Relaxed structures from a DFT study of interstitial Cu at the Σ13 (510)[001] symmetric tilt grain boundary in diamond-cubic Si

They can include metastable forms and reference structures, such as a clean host or a free molecule. Learned potentials proposed many of the starting structures, and made any amorphous part.

A periodic cell (CuSi232, charge +1), relaxed in r2SCAN:
233
Lattice="10.8885 0 0 5.4442 13.8801 0 0 0 31.4618" pbc="T T T"
Si 5.064 6.42 0.203
Si 10.509 6.419 0.204
Si 5.822 10.139 0.269
Si 11.266 10.139 0.268
Si 4.047 8.531 0.502
Si 9.492 8.531 0.502
Si 3.312 4.959 0.925
Si 8.755 4.959 0.926
Si 5.927 2.29 0.998
Si 11.37 2.291 0.998
Si 6.989 6.3 1.721
Si 12.433 6.299 1.722
Si 8.023 12.912 1.976
Si 13.466 12.912 1.976
Si 6.327 11.191 2.293
Si 11.77 11.191 2.292
Si 4.566 3.692 2.397
Si 10.009 3.691 2.398
Si 8.422 8.021 2.594
Si 13.865 8.019 2.593
Si 1.602 1.038 2.731
Si 7.046 1.037 2.733
Si 9.895 12.279 3.304
Si 15.339 12.278 3.303
Si 5.83 5.303 3.472
Si 11.273 5.302 3.473
Si 3.074 2.571 3.832
Si 8.518 2.57 3.834
Si 7.253 9.669 3.818
Si 12.696 9.667 3.815
Si 4.39 6.981 4.277
Si 9.835 6.982 4.278
Si 0.275 0.055 4.394
Si 5.719 0.056 4.396
Si 1.785 4.221 4.967
Si 7.23 4.223 4.965
Si 8.623 11.183 4.963
Si 14.066 11.181 4.96
Si 5.806 8.574 5.345
Si 11.253 8.573 5.346
Si 4.401 1.602 5.517
Si 9.847 1.598 5.519
Si 3.1 5.898 5.945
Si 8.544 5.9 5.944
Si 7.172 12.819 5.927
Si 12.616 12.814 5.926
Si 5.811 3.195 6.545
Si 11.256 3.191 6.548
Si 4.518 10.134 6.546
Si 9.965 10.133 6.548
Si 7.15 7.492 6.982
Si 12.599 7.493 6.984
Si 3.064 0.506 7.083
Si 8.51 0.496 7.083
Si 4.45 4.843 7.549
Si 9.896 4.841 7.545
Si 5.84 11.772 7.582
Si 11.286 11.772 7.585
Si 1.73 2.112 8.149
Si 7.178 2.107 8.134
Si 8.559 9.052 8.088
Si 14.007 9.054 8.093
Si 5.787 6.447 8.604
Si 11.233 6.445 8.601
Si 9.878 13.335 8.693
Si 15.328 13.333 8.698
Si 8.535 3.755 9.141
Si 7.238 10.691 9.125
Si 12.687 10.692 9.132
Si 3.089 3.767 9.154
Si 11.268 1.049 9.747
Si 5.82 1.053 9.729
Si 9.877 7.997 9.745
Si 4.453 8.022 9.754
Si 7.119 5.344 10.171
Si 12.567 5.37 10.187
Si 13.981 12.248 10.333
Si 8.517 12.26 10.318
Si 4.507 2.72 10.726
Si 9.956 2.73 10.722
Si 5.907 9.643 10.72
Si 11.32 9.639 10.696
Si 3.015 6.918 11.305
Si 8.442 6.881 11.295
Si 7.115 13.844 11.411
Si 12.574 13.858 11.383
Si 9.947 11.148 11.847
Si 5.795 4.369 11.855
Si 11.251 4.372 11.866
Si 4.549 11.167 11.869
Si 3.123 1.626 12.226
Si 8.559 1.65 12.218
Si 7.174 8.545 12.383
Si 12.574 8.563 12.399
Si 4.313 5.891 12.97
Si 9.763 5.895 12.964
Si 11.145 12.814 13.041
Si 5.715 12.805 13.103
Si 1.852 3.238 13.302
Si 7.287 3.252 13.298
Si 9.043 9.636 13.403
Si 14.581 9.63 13.43
Cu 12.51 10.843 13.455
Si 5.338 7.856 13.734
Si 10.723 7.906 13.736
Si 4.273 0.635 13.999
Si 9.723 0.642 13.962
Si 3.205 4.638 14.71
Si 8.65 4.644 14.706
Si 6.046 1.977 14.776
Si 11.484 1.977 14.777
Si 6.775 12.288 15.2
Si 12.212 12.298 15.298
Si 8.539 10.672 15.434
Si 2.343 0.515 15.513
Si 7.811 0.531 15.487
Si 14.034 10.663 15.494
Si 11.304 7.448 15.943
Si 5.107 3.729 16.01
Si 10.55 3.733 16.006
Si 5.867 7.447 15.959
Si 6.885 5.335 16.245
Si 12.326 5.339 16.242
Si 7.62 8.912 16.667
Si 13.061 8.898 16.674
Si 5.035 11.609 16.766
Si 10.422 11.559 16.765
Si 3.941 7.566 17.473
Si 9.384 7.572 17.466
Si 2.906 0.965 17.724
Si 8.348 0.961 17.716
Si 4.601 2.684 18.038
Si 10.045 2.683 18.032
Si 6.376 10.179 18.149
Si 11.813 10.172 18.148
Si 2.503 5.848 18.34
Si 7.95 5.852 18.34
Si 9.322 12.842 18.488
Si 14.771 12.844 18.486
Si 1.031 1.599 19.048
Si 6.477 1.597 19.046
Si 5.1 8.573 19.219
Si 10.541 8.565 19.221
Si 3.677 4.206 19.563
Si 9.121 4.204 19.56
Si 7.857 11.304 19.588
Si 13.3 11.304 19.58
Si 6.538 6.893 20.025
Si 11.982 6.889 20.027
Si 10.656 13.823 20.145
Si 16.098 13.826 20.148
Si 2.304 2.696 20.708
Si 7.748 2.695 20.707
Si 9.147 9.653 20.717
Si 14.589 9.654 20.713
Si 5.118 5.303 21.094
Si 10.562 5.299 21.095
Si 6.526 12.278 21.267
Si 11.973 12.277 21.265
Si 3.756 1.064 21.674
Si 9.2 1.066 21.677
Si 7.828 7.976 21.691
Si 13.273 7.976 21.69
Si 6.408 3.743 22.295
Si 11.853 3.743 22.298
Si 5.116 10.685 22.295
Si 10.563 10.685 22.296
Si 3.773 6.383 22.732
Si 9.217 6.381 22.731
Si 7.863 13.381 22.83
Si 13.307 13.381 22.83
Si 5.085 2.107 23.334
Si 10.53 2.107 23.337
Si 6.476 9.034 23.292
Si 11.922 9.033 23.293
Si 2.363 4.824 23.843
Si 7.807 4.823 23.842
Si 9.198 11.776 23.886
Si 14.642 11.776 23.887
Si 5.14 7.429 24.349
Si 10.585 7.429 24.348
Si 1.05 0.547 24.447
Si 6.493 0.547 24.446
Si 3.685 3.187 24.88
Si 9.129 3.187 24.881
Si 7.838 10.125 24.884
Si 13.283 10.125 24.885
Si 6.479 5.867 25.503
Si 11.923 5.867 25.503
Si 5.105 12.833 25.488
Si 10.549 12.834 25.488
Si 3.805 8.533 25.913
Si 9.249 8.532 25.912
Si 2.396 1.629 26.083
Si 7.84 1.628 26.082
Si 5.025 4.235 26.467
Si 10.47 4.235 26.468
Si 6.42 11.155 26.465
Si 11.864 11.155 26.465
Si 7.93 6.989 27.034
Si 13.374 6.989 27.035
Si 3.813 0.037 27.152
Si 9.257 0.037 27.152
Si 6.396 2.723 27.613
Si 11.841 2.723 27.613
Si 5.131 9.505 27.598
Si 10.575 9.505 27.598
Si 7.819 12.238 27.958
Si 13.263 12.238 27.958
Si 3.754 5.333 28.126
Si 9.198 5.333 28.127
Si 6.603 7.973 28.698
Si 12.047 7.973 28.698
Si 5.227 1.077 28.836
Si 10.671 1.077 28.836
Si 9.084 10.628 29.032
Si 14.528 10.629 29.033
Si 1.877 4.247 29.136
Si 7.322 4.247 29.136
Si 5.626 5.967 29.453
Si 11.07 5.968 29.454
Si 6.659 13.237 29.708
Si 12.103 13.237 29.708
Si 7.722 9.228 30.432
Si 13.166 9.229 30.432
Si 4.892 11.898 30.505
Si 10.336 11.898 30.505
Si 4.157 1.59 30.928
Si 9.601 1.59 30.928
Si 2.383 3.199 31.162
Si 7.827 3.199 31.162
Si 8.583 13.359 31.225
Si 14.027 13.36 31.225

A periodic cell (CuSi232, charge +1), relaxed in r2SCAN:
233
Lattice="10.8885 0 0 5.4442 13.8801 0 0 0 31.4618" pbc="T T T"
Si 5.056 6.435 0.199
Si 10.5 6.435 0.199
Si 5.813 10.154 0.264
Si 11.257 10.154 0.264
Si 4.039 8.546 0.498
Si 9.482 8.546 0.497
Si 3.303 4.974 0.919
Si 8.748 4.974 0.921
Si 5.918 2.305 0.993
Si 11.362 2.305 0.993
Si 6.981 6.314 1.717
Si 12.426 6.314 1.716
Si 8.015 12.926 1.972
Si 13.459 12.926 1.972
Si 6.319 11.205 2.289
Si 11.763 11.205 2.289
Si 4.557 3.707 2.392
Si 10.002 3.706 2.393
Si 8.414 8.035 2.589
Si 13.859 8.034 2.59
Si 1.594 1.052 2.727
Si 7.038 1.052 2.727
Si 9.887 12.292 3.3
Si 15.332 12.292 3.298
Si 5.822 5.317 3.468
Si 11.267 5.317 3.467
Si 3.067 2.585 3.826
Si 8.511 2.584 3.828
Si 7.245 9.682 3.812
Si 12.69 9.682 3.812
Si 4.384 6.997 4.274
Si 9.829 6.996 4.272
Si 0.268 0.069 4.391
Si 5.712 0.069 4.39
Si 1.778 4.236 4.96
Si 7.222 4.235 4.961
Si 8.616 11.194 4.959
Si 14.061 11.194 4.957
Si 5.802 8.589 5.344
Si 11.246 8.588 5.342
Si 4.394 1.615 5.511
Si 9.838 1.613 5.513
Si 3.093 5.913 5.939
Si 8.538 5.913 5.937
Si 7.164 12.828 5.923
Si 12.609 12.827 5.92
Si 5.804 3.206 6.542
Si 11.249 3.207 6.54
Si 4.513 10.149 6.545
Si 9.958 10.147 6.545
Si 7.15 7.507 6.978
Si 12.593 7.508 6.979
Si 3.057 0.513 7.074
Si 8.503 0.508 7.077
Si 4.444 4.856 7.541
Si 9.888 4.857 7.538
Si 5.834 11.787 7.584
Si 11.279 11.786 7.58
Si 1.722 2.117 8.134
Si 7.167 2.113 8.133
Si 8.557 9.067 8.091
Si 14.001 9.068 8.09
Si 5.783 6.461 8.595
Si 11.224 6.462 8.595
Si 9.872 13.35 8.688
Si 15.315 13.347 8.697
Si 3.081 3.766 9.135
Si 8.528 3.763 9.13
Si 7.235 10.705 9.128
Si 12.68 10.708 9.126
Si 5.815 1.059 9.736
Si 11.258 1.065 9.737
Si 4.444 8.024 9.747
Si 9.887 8.025 9.751
Si 7.113 5.348 10.158
Si 12.557 5.361 10.162
Si 8.52 12.274 10.319
Si 13.968 12.264 10.333
Si 4.499 2.735 10.716
Si 9.943 2.743 10.718
Si 5.892 9.66 10.716
Si 11.337 9.662 10.714
Si 2.998 6.898 11.277
Si 8.434 6.891 11.274
Si 7.107 13.863 11.399
Si 12.553 13.859 11.402
Si 9.972 11.192 11.847
Si 5.789 4.384 11.85
Si 11.236 4.394 11.855
Si 4.521 11.169 11.869
Si 3.101 1.656 12.213
Si 8.543 1.661 12.211
Si 7.142 8.52 12.364
Si 12.635 8.57 12.36
Si 4.314 5.915 12.948
Si 9.73 5.906 12.96
Si 5.681 12.833 13.074
Si 11.138 12.825 13.089
Si 1.835 3.267 13.289
Si 7.275 3.264 13.292
Si 8.993 9.675 13.33
Si 14.496 9.646 13.4
Si 5.285 7.914 13.72
Si 10.771 7.905 13.669
Si 4.259 0.659 13.967
Si 9.703 0.67 13.964
Si 3.205 4.659 14.686
Si 8.63 4.662 14.707
Si 6.027 1.993 14.767
Si 11.47 2.009 14.766
Si 12.217 12.301 15.178
Si 6.705 12.366 15.192
Cu 10.501 9.671 15.301
Si 8.385 10.686 15.385
Si 13.985 10.689 15.428
Si 7.788 0.541 15.489
Si 2.34 0.558 15.494
Si 5.829 7.447 15.933
Si 5.093 3.743 16.002
Si 10.533 3.759 15.999
Si 11.288 7.453 15.955
Si 6.865 5.35 16.242
Si 12.336 5.343 16.236
Si 7.562 8.911 16.658
Si 13.056 8.942 16.679
Si 4.979 11.607 16.741
Si 10.491 11.617 16.752
Si 3.927 7.578 17.46
Si 9.353 7.596 17.467
Si 2.895 0.977 17.711
Si 8.338 0.984 17.707
Si 4.589 2.697 18.03
Si 10.037 2.704 18.027
Si 6.339 10.202 18.136
Si 11.828 10.206 18.176
Si 2.489 5.873 18.34
Si 7.926 5.864 18.338
Si 9.29 12.842 18.48
Si 14.757 12.863 18.477
Si 1.022 1.613 19.042
Si 6.466 1.612 19.037
Si 5.079 8.588 19.211
Si 10.527 8.594 19.212
Si 3.664 4.221 19.554
Si 9.109 4.222 19.556
Si 7.83 11.307 19.579
Si 13.307 11.333 19.605
Si 6.52 6.911 20.021
Si 11.961 6.91 20.021
Si 10.645 13.831 20.127
Si 16.086 13.842 20.138
Si 2.292 2.712 20.701
Si 7.734 2.71 20.701
Si 9.129 9.668 20.713
Si 14.581 9.666 20.72
Si 5.102 5.318 21.089
Si 10.547 5.317 21.091
Si 6.511 12.295 21.261
Si 11.957 12.297 21.27
Si 3.743 1.076 21.661
Si 9.188 1.081 21.669
Si 7.813 7.99 21.688
Si 13.255 7.992 21.687
Si 6.395 3.76 22.289
Si 11.84 3.759 22.291
Si 5.108 10.7 22.296
Si 10.546 10.701 22.292
Si 3.757 6.399 22.727
Si 9.202 6.397 22.729
Si 7.851 13.397 22.823
Si 13.294 13.402 22.83
Si 5.073 2.12 23.324
Si 10.517 2.123 23.329
Si 6.466 9.049 23.292
Si 11.906 9.05 23.289
Si 2.35 4.839 23.838
Si 7.793 4.839 23.838
Si 9.184 11.793 23.884
Si 14.629 11.793 23.883
Si 5.126 7.445 24.344
Si 10.57 7.445 24.345
Si 1.037 0.563 24.44
Si 6.481 0.565 24.444
Si 3.673 3.2 24.871
Si 9.117 3.203 24.875
Si 7.827 10.141 24.884
Si 13.269 10.141 24.881
Si 6.465 5.882 25.498
Si 11.91 5.882 25.499
Si 5.093 12.85 25.483
Si 10.537 12.85 25.483
Si 3.792 8.549 25.909
Si 9.238 8.549 25.91
Si 2.384 1.644 26.076
Si 7.828 1.645 26.079
Si 5.013 4.249 26.46
Si 10.457 4.251 26.462
Si 6.407 11.172 26.462
Si 11.852 11.172 26.461
Si 7.917 7.005 27.03
Si 13.362 7.005 27.03
Si 3.801 0.054 27.148
Si 9.246 0.054 27.148
Si 6.385 2.74 27.609
Si 11.829 2.739 27.607
Si 5.119 9.521 27.594
Si 10.564 9.521 27.595
Si 7.808 12.254 27.954
Si 13.252 12.254 27.953
Si 3.743 5.348 28.12
Si 9.187 5.349 28.122
Si 6.592 7.989 28.693
Si 12.037 7.989 28.694
Si 5.215 1.093 28.831
Si 10.66 1.093 28.831
Si 9.073 10.645 29.029
Si 14.517 10.645 29.029
Si 1.867 4.262 29.131
Si 7.311 4.263 29.132
Si 5.615 5.983 29.448
Si 11.06 5.983 29.448
Si 6.649 13.253 29.704
Si 12.093 13.253 29.703
Si 7.712 9.244 30.428
Si 13.157 9.244 30.428
Si 4.882 11.913 30.5
Si 10.327 11.913 30.5
Si 4.148 1.606 30.924
Si 9.592 1.606 30.923
Si 2.373 3.214 31.156
Si 7.818 3.214 31.157
Si 8.574 13.375 31.221
Si 14.018 13.375 31.221

A periodic cell (CuSi232, charge +1), relaxed in r2SCAN:
233
Lattice="10.8885 0 0 5.4442 13.8801 0 0 0 31.4618" pbc="T T T"
Si 5.038 6.416 0.22
Si 10.482 6.417 0.22
Si 5.795 10.136 0.285
Si 11.239 10.136 0.285
Si 4.021 8.528 0.519
Si 9.464 8.528 0.519
Si 3.284 4.956 0.942
Si 8.729 4.956 0.941
Si 5.899 2.288 1.014
Si 11.344 2.288 1.014
Si 6.962 6.296 1.738
Si 12.406 6.298 1.738
Si 7.995 12.909 1.993
Si 13.44 12.909 1.993
Si 6.299 11.188 2.309
Si 11.744 11.188 2.309
Si 4.538 3.688 2.415
Si 9.983 3.689 2.413
Si 8.394 8.017 2.61
Si 13.839 8.018 2.611
Si 1.575 1.035 2.749
Si 7.019 1.035 2.748
Si 9.868 12.275 3.319
Si 15.312 12.276 3.32
Si 5.802 5.3 3.49
Si 11.247 5.301 3.488
Si 8.491 2.569 3.848
Si 7.225 9.665 3.832
Si 12.67 9.667 3.834
Si 3.047 2.568 3.85
Si 4.363 6.98 4.295
Si 9.807 6.979 4.294
Si 0.247 0.053 4.413
Si 5.692 0.053 4.411
Si 1.758 4.22 4.982
Si 7.202 4.218 4.983
Si 8.594 11.179 4.977
Si 14.04 11.181 4.98
Si 5.781 8.572 5.363
Si 11.223 8.572 5.362
Si 4.375 1.596 5.535
Si 9.818 1.6 5.533
Si 7.144 12.812 5.943
Si 12.588 12.817 5.944
Si 3.072 5.898 5.961
Si 8.516 5.897 5.961
Si 5.783 3.19 6.564
Si 11.227 3.194 6.562
Si 4.493 10.131 6.565
Si 9.935 10.133 6.563
Si 7.127 7.492 7
Si 12.567 7.491 6.998
Si 3.038 0.495 7.099
Si 8.479 0.505 7.1
Si 4.423 4.84 7.562
Si 9.866 4.842 7.566
Si 5.813 11.771 7.602
Si 11.256 11.772 7.598
Si 8.534 9.053 8.109
Si 13.974 9.052 8.104
Si 1.705 2.106 8.151
Si 7.146 2.111 8.165
Si 5.76 6.445 8.617
Si 11.202 6.446 8.621
Si 9.855 13.333 8.715
Si 15.294 13.335 8.709
Si 7.214 10.691 9.148
Si 12.654 10.69 9.142
Si 3.062 3.755 9.157
Si 8.505 3.767 9.17
Si 11.235 1.053 9.745
Si 5.795 1.05 9.763
Si 4.405 7.997 9.761
Si 9.869 8.021 9.771
Si 12.535 5.343 10.188
Si 7.094 5.37 10.204
Si 8.507 12.248 10.349
Si 13.932 12.261 10.334
Si 4.483 2.731 10.739
Si 9.922 2.721 10.742
Si 5.847 9.64 10.713
Si 11.323 9.643 10.737
Si 2.97 6.882 11.311
Si 8.431 6.919 11.322
Si 12.531 13.845 11.428
Si 7.101 13.858 11.4
Si 5.778 4.373 11.883
Si 11.21 4.37 11.872
Si 4.473 11.15 11.863
Si 9.965 11.168 11.886
Si 8.538 1.627 12.242
Si 3.086 1.651 12.235
Si 12.591 8.546 12.4
Si 7.102 8.565 12.416
Si 4.291 5.897 12.981
Si 9.729 5.892 12.987
Si 5.671 12.815 13.058
Si 11.13 12.806 13.119
Si 7.268 3.24 13.319
Si 1.813 3.254 13.315
Si 9.11 9.631 13.447
Si 14.459 9.638 13.419
Cu 7.048 10.851 13.469
Si 5.251 7.908 13.752
Si 10.755 7.857 13.751
Si 4.25 0.643 13.978
Si 9.688 0.637 14.016
Si 3.178 4.646 14.723
Si 8.62 4.639 14.727
Si 6.011 1.979 14.794
Si 11.461 1.979 14.792
Si 12.191 12.289 15.216
Si 6.738 12.3 15.313
Si 13.955 10.674 15.45
Si 2.338 0.533 15.503
Si 7.758 0.517 15.529
Si 8.562 10.665 15.51
Si 5.077 3.735 16.023
Si 10.523 3.731 16.027
Si 5.831 7.45 15.959
Si 11.283 7.448 15.976
Si 6.853 5.34 16.259
Si 12.302 5.336 16.262
Si 7.589 8.899 16.689
Si 13.036 8.913 16.683
Si 4.949 11.56 16.781
Si 10.451 11.611 16.782
Si 3.912 7.573 17.482
Si 9.357 7.568 17.489
Si 2.874 0.962 17.732
Si 8.321 0.966 17.74
Si 4.572 2.684 18.048
Si 10.017 2.685 18.054
Si 6.342 10.173 18.164
Si 11.792 10.18 18.165
Si 7.919 5.85 18.357
Si 2.479 5.853 18.357
Si 9.299 12.845 18.502
Si 14.737 12.843 18.504
Si 1.004 1.598 19.062
Si 6.447 1.6 19.064
Si 5.07 8.567 19.237
Si 10.516 8.574 19.235
Si 3.649 4.205 19.577
Si 9.092 4.207 19.579
Si 7.828 11.305 19.596
Si 13.273 11.305 19.605
Si 6.509 6.89 20.043
Si 11.954 6.894 20.041
Si 10.626 13.827 20.164
Si 16.072 13.823 20.161
Si 2.276 2.695 20.723
Si 7.72 2.696 20.725
Si 9.116 9.654 20.73
Si 14.563 9.653 20.733
Si 5.09 5.299 21.111
Si 10.535 5.303 21.11
Si 6.501 12.277 21.281
Si 11.942 12.279 21.284
Si 3.728 1.066 21.694
Si 9.172 1.064 21.69
Si 7.801 7.976 21.707
Si 13.245 7.976 21.707
Si 6.381 3.743 22.314
Si 11.824 3.743 22.312
Si 5.092 10.685 22.312
Si 10.533 10.685 22.311
Si 3.745 6.382 22.748
Si 9.189 6.383 22.748
Si 7.835 13.38 22.846
Si 13.28 13.381 22.847
Si 10.502 2.106 23.35
Si 6.45 9.033 23.309
Si 11.893 9.033 23.308
Si 5.058 2.106 23.353
Si 2.336 4.823 23.859
Si 7.78 4.824 23.859
Si 9.17 11.775 23.904
Si 14.615 11.775 23.903
Si 5.113 7.428 24.364
Si 10.557 7.428 24.365
Si 1.021 0.546 24.462
Si 6.466 0.546 24.463
Si 3.657 3.186 24.897
Si 9.102 3.185 24.896
Si 7.811 10.124 24.902
Si 13.256 10.124 24.901
Si 6.451 5.865 25.52
Si 11.895 5.865 25.519
Si 5.078 12.832 25.504
Si 10.523 12.832 25.504
Si 3.777 8.531 25.929
Si 9.222 8.531 25.93
Si 2.368 1.626 26.098
Si 7.813 1.627 26.099
Si 4.998 4.233 26.484
Si 10.443 4.233 26.483
Si 6.392 11.153 26.482
Si 11.837 11.153 26.481
Si 7.903 6.987 27.051
Si 13.347 6.987 27.051
Si 3.786 0.035 27.169
Si 9.23 0.035 27.169
Si 6.369 2.721 27.629
Si 11.813 2.721 27.629
Si 5.104 9.503 27.614
Si 10.548 9.503 27.615
Si 7.792 12.236 27.974
Si 13.236 12.236 27.975
Si 3.727 5.331 28.143
Si 9.171 5.331 28.143
Si 6.576 7.97 28.715
Si 12.02 7.97 28.715
Si 5.199 1.075 28.852
Si 10.644 1.075 28.852
Si 9.057 10.626 29.049
Si 14.501 10.626 29.049
Si 1.85 4.244 29.153
Si 7.295 4.245 29.153
Si 5.599 5.965 29.47
Si 11.043 5.965 29.469
Si 6.632 13.234 29.724
Si 12.076 13.234 29.724
Si 7.695 9.226 30.449
Si 13.139 9.225 30.449
Si 4.865 11.895 30.521
Si 10.309 11.895 30.522
Si 4.13 1.587 30.944
Si 9.575 1.587 30.944
Si 2.356 3.196 31.178
Si 7.8 3.196 31.178
Si 8.556 13.357 31.242
Si 14.001 13.356 31.241

A periodic cell (CuSi232, charge +1), relaxed in r2SCAN:
233
Lattice="10.8885 0 0 5.4442 13.8801 0 0 0 31.4618" pbc="T T T"
Si 5.051 6.43 0.214
Si 10.496 6.429 0.214
Si 5.807 10.149 0.278
Si 11.251 10.15 0.277
Si 4.032 8.54 0.513
Si 9.477 8.54 0.511
Si 3.3 4.967 0.935
Si 8.744 4.967 0.935
Si 5.913 2.298 1.007
Si 11.358 2.298 1.007
Si 6.977 6.306 1.731
Si 12.421 6.306 1.732
Si 8.011 12.916 1.987
Si 13.455 12.917 1.986
Si 6.316 11.195 2.304
Si 11.761 11.196 2.303
Si 4.553 3.697 2.407
Si 9.997 3.698 2.407
Si 8.411 8.025 2.604
Si 13.855 8.024 2.607
Si 1.589 1.042 2.74
Si 7.034 1.042 2.741
Si 9.885 12.281 3.312
Si 15.328 12.281 3.313
Si 5.819 5.306 3.482
Si 11.264 5.305 3.483
Si 3.063 2.573 3.841
Si 8.508 2.573 3.842
Si 7.241 9.67 3.827
Si 12.686 9.671 3.827
Si 4.38 6.982 4.292
Si 9.825 6.984 4.288
Si 0.265 0.057 4.404
Si 5.71 0.057 4.406
Si 1.775 4.221 4.976
Si 7.219 4.224 4.975
Si 8.616 11.18 4.97
Si 14.058 11.181 4.972
Si 5.8 8.573 5.359
Si 11.244 8.574 5.357
Si 4.391 1.601 5.527
Si 9.835 1.6 5.527
Si 7.164 12.813 5.931
Si 12.606 12.814 5.937
Si 3.091 5.894 5.959
Si 8.535 5.899 5.954
Si 5.802 3.192 6.555
Si 11.247 3.189 6.558
Si 4.511 10.132 6.559
Si 9.954 10.131 6.559
Si 7.145 7.491 6.997
Si 12.591 7.49 6.993
Si 3.056 0.495 7.09
Si 8.502 0.495 7.093
Si 4.442 4.835 7.565
Si 9.886 4.84 7.554
Si 5.84 11.768 7.59
Si 11.278 11.768 7.595
Si 7.164 2.102 8.147
Si 8.556 9.049 8.106
Si 14.001 9.048 8.103
Si 1.722 2.098 8.151
Si 5.779 6.443 8.616
Si 11.224 6.442 8.61
Si 9.869 13.328 8.705
Si 15.325 13.327 8.701
Si 8.525 3.749 9.149
Si 7.233 10.687 9.141
Si 12.678 10.684 9.137
Si 3.082 3.74 9.163
Si 5.813 1.041 9.745
Si 11.262 1.042 9.755
Si 4.439 8.008 9.767
Si 9.884 8.002 9.764
Si 7.112 5.336 10.181
Si 12.56 5.342 10.177
Si 8.525 12.245 10.341
Si 13.982 12.238 10.327
Si 9.946 2.722 10.73
Si 5.894 9.639 10.73
Si 11.341 9.63 10.724
Si 4.498 2.703 10.753
Si 2.989 6.885 11.3
Si 8.432 6.882 11.299
Si 7.104 13.827 11.424
Si 12.575 13.836 11.383
Si 5.784 4.367 11.871
Si 11.23 4.376 11.861
Si 4.517 11.146 11.875
Si 9.968 11.143 11.863
Si 8.545 1.639 12.222
Si 3.076 1.633 12.252
Si 7.162 8.539 12.387
Si 12.605 8.538 12.393
Si 4.314 5.904 12.966
Si 9.757 5.905 12.968
Si 11.179 12.783 13.045
Si 5.681 12.794 13.099
Si 1.835 3.27 13.308
Si 7.286 3.252 13.302
Si 9.038 9.627 13.392
Si 14.483 9.622 13.399
Si 5.293 7.907 13.721
Si 10.734 7.91 13.725
Si 4.32 0.607 13.946
Si 9.699 0.635 13.973
Si 3.192 4.664 14.709
Si 8.63 4.662 14.708
Si 6.041 1.98 14.793
Si 11.431 2.025 14.758
Si 6.713 12.267 15.204
Si 12.223 12.275 15.154
Si 8.496 10.658 15.414
Si 13.985 10.662 15.431
Si 2.212 0.52 15.541
Si 7.788 0.509 15.504
Si 5.83 7.458 15.939
Si 11.282 7.466 15.941
Si 5.087 3.744 16.005
Si 10.523 3.765 16.02
Si 6.86 5.354 16.244
Si 12.31 5.36 16.246
Cu 9.855 13.779 16.236
Si 7.584 8.911 16.663
Si 13.031 8.929 16.664
Si 10.422 11.531 16.685
Si 4.965 11.58 16.745
Si 3.913 7.591 17.468
Si 9.36 7.586 17.461
Si 8.325 0.973 17.721
Si 2.845 1.019 17.773
Si 4.58 2.719 18.044
Si 10.009 2.705 18.037
Si 6.337 10.185 18.134
Si 11.807 10.211 18.157
Si 2.48 5.875 18.342
Si 7.923 5.871 18.341
Si 9.297 12.873 18.523
Si 14.752 12.854 18.48
Si 6.457 1.621 19.049
Si 0.972 1.637 19.098
Si 5.072 8.585 19.221
Si 10.513 8.6 19.209
Si 3.651 4.237 19.574
Si 9.095 4.23 19.567
Si 7.816 11.306 19.573
Si 13.284 11.335 19.595
Si 6.514 6.911 20.028
Si 11.958 6.922 20.023
Si 16.063 13.83 20.158
Si 10.643 13.856 20.163
Si 2.287 2.725 20.728
Si 7.726 2.718 20.715
Si 9.123 9.675 20.715
Si 14.567 9.671 20.718
Si 5.098 5.324 21.105
Si 10.539 5.329 21.095
Si 6.51 12.296 21.269
Si 11.951 12.298 21.278
Si 3.734 1.086 21.69
Si 9.173 1.084 21.685
Si 7.804 7.997 21.693
Si 13.248 7.997 21.695
Si 6.386 3.763 22.305
Si 11.827 3.773 22.307
Si 5.096 10.702 22.298
Si 10.537 10.705 22.3
Si 3.749 6.405 22.739
Si 9.194 6.405 22.736
Si 7.842 13.398 22.838
Si 13.284 13.401 22.844
Si 5.066 2.128 23.348
Si 10.508 2.128 23.34
Si 6.456 9.052 23.298
Si 11.898 9.054 23.298
Si 7.787 4.844 23.849
Si 2.342 4.846 23.854
Si 9.178 11.794 23.895
Si 14.624 11.795 23.893
Si 5.119 7.449 24.356
Si 10.563 7.449 24.355
Si 1.028 0.567 24.452
Si 6.472 0.566 24.459
Si 3.663 3.207 24.89
Si 9.108 3.206 24.888
Si 7.817 10.143 24.892
Si 13.262 10.143 24.891
Si 6.458 5.885 25.51
Si 11.902 5.887 25.513
Si 5.086 12.852 25.495
Si 10.529 12.85 25.497
Si 3.785 8.551 25.92
Si 9.229 8.551 25.921
Si 2.375 1.645 26.09
Si 7.821 1.647 26.093
Si 5.007 4.253 26.476
Si 10.45 4.252 26.476
Si 6.401 11.173 26.473
Si 11.846 11.172 26.473
Si 7.911 7.006 27.042
Si 13.355 7.007 27.044
Si 3.793 0.054 27.161
Si 9.239 0.054 27.161
Si 6.377 2.74 27.623
Si 11.821 2.739 27.621
Si 5.112 9.522 27.606
Si 10.557 9.521 27.606
Si 7.801 12.253 27.967
Si 13.246 12.253 27.967
Si 9.18 5.35 28.135
Si 3.736 5.35 28.135
Si 6.585 7.989 28.706
Si 12.03 7.989 28.708
Si 5.209 1.091 28.845
Si 10.654 1.091 28.845
Si 9.067 10.643 29.041
Si 14.511 10.643 29.042
Si 1.861 4.262 29.145
Si 7.304 4.263 29.146
Si 5.609 5.983 29.462
Si 11.053 5.982 29.462
Si 6.643 13.251 29.718
Si 12.087 13.251 29.717
Si 7.707 9.241 30.441
Si 13.151 9.241 30.442
Si 4.877 11.91 30.515
Si 10.321 11.91 30.514
Si 4.142 1.601 30.938
Si 9.586 1.602 30.937
Si 2.368 3.21 31.169
Si 7.812 3.21 31.17
Si 8.568 13.37 31.236
Si 14.012 13.371 31.235
